Relaxed crystal structures

Rb3YF6 (I4/mmm), relaxed in HSE06:
{"group": "I4/mmm", "cell": {"a": 7.148, "c": 9.541}, "sites": [["Rb", "2a", 0, 0, 0], ["Rb", "4d", 0, 0.5, 0.25], ["Y", "2b", 0, 0, 0.5], ["F", "4e", 0, 0, 0.2702], ["F", "8j", 0.1984, 0.5, 0]]}

Tl3AlF6 (I4/mmm), relaxed in HSE06:
{"group": "I4/mmm", "cell": {"a": 6.445, "c": 9.112}, "sites": [["Tl", "2a", 0, 0, 0], ["Tl", "4d", 0, 0.5, 0.25], ["Al", "2b", 0, 0, 0.5], ["F", "4e", 0, 0, 0.2953], ["F", "8j", 0.2206, 0.5, 0]]}

AlCl3F6 (R-3), relaxed in HSE06:
{"group": "R-3", "cell": {"a": 11.123, "c": 6.044}, "sites": [["Al", "3a", 0, 0, 0], ["Cl", "9d", "1/3", "1/6", "1/6"], ["F", "18f", 0.1446, 0.0337, 0.1791]]}

Li3ClF6 (Cmmm), relaxed in HSE06:
{"group": "Cmmm", "cell": {"a": 5.515, "b": 5.618, "c": 7.861}, "sites": [["Cl", "2a", 0, 0, 0], ["Li", "2b", 0.5, 0, 0], ["Li", "4h", 0.2489, 0, 0.5], ["F", "8o", 0.2352, 0, 0.1547], ["F", "4j", 0, 0.2511, 0.5]]}

Li3ClF6 (C2/m), relaxed in HSE06:
{"group": "C2/m", "cell": {"a": 9.723, "b": 3.013, "c": 7.327, "beta": 94.48}, "sites": [["Li", "2a", 0, 0, 0], ["Li", "4i", 0.2521, 0, 0.1597], ["Cl", "2c", 0, 0, 0.5], ["F", "4i", 0.3604, 0, 0.9518], ["F", "4i", 0.8996, 0, 0.2795], ["F", "4i", 0.1519, 0, 0.3861]]}

Li3ClF6 (Cm), relaxed in HSE06:
{"group": "Cm", "cell": {"a": 5.537, "b": 5.426, "c": 7.723, "beta": 97.63}, "sites": [["Li", "2a", 0, 0, 0], ["Li", "4b", 0.1828, 0.2523, 0.7068], ["Cl", "2a", 0.6795, 0, 0.2417], ["F", "2a", 0.4288, 0, 0.6981], ["F", "2a", 0.9436, 0, 0.7571], ["F", "4b", 0.1497, 0.2788, 0.3893], ["F", "4b", 0.2287, 0.2626, 0.0648]]}

Li3BrF6 (Cm), relaxed in HSE06:
{"group": "Cm", "cell": {"a": 5.567, "b": 5.471, "c": 7.804, "beta": 96.02}, "sites": [["Li", "2a", 0, 0, 0], ["Li", "4b", 0.1901, 0.2516, 0.7037], ["Br", "2a", 0.6783, 0, 0.2694], ["F", "2a", 0.4399, 0, 0.719], ["F", "2a", 0.9501, 0, 0.7652], ["F", "4b", 0.1553, 0.262, 0.4307], ["F", "4b", 0.219, 0.2611, 0.0856]]}

Li3ClF6 (Cm), relaxed in HSE06:
{"group": "Cm", "cell": {"a": 5.543, "b": 5.429, "c": 7.831, "beta": 74.81}, "sites": [["Li", "2a", 0, 0, 0], ["Li", "4b", 0.3519, 0.25, 0.6975], ["Cl", "2a", 0.538, 0, 0.2449], ["F", "2a", 0.6056, 0, 0.6894], ["F", "2a", 0.0816, 0, 0.7549], ["F", "4b", 0.9161, 0.2787, 0.3932], ["F", "4b", 0.1916, 0.2631, 0.0685]]}
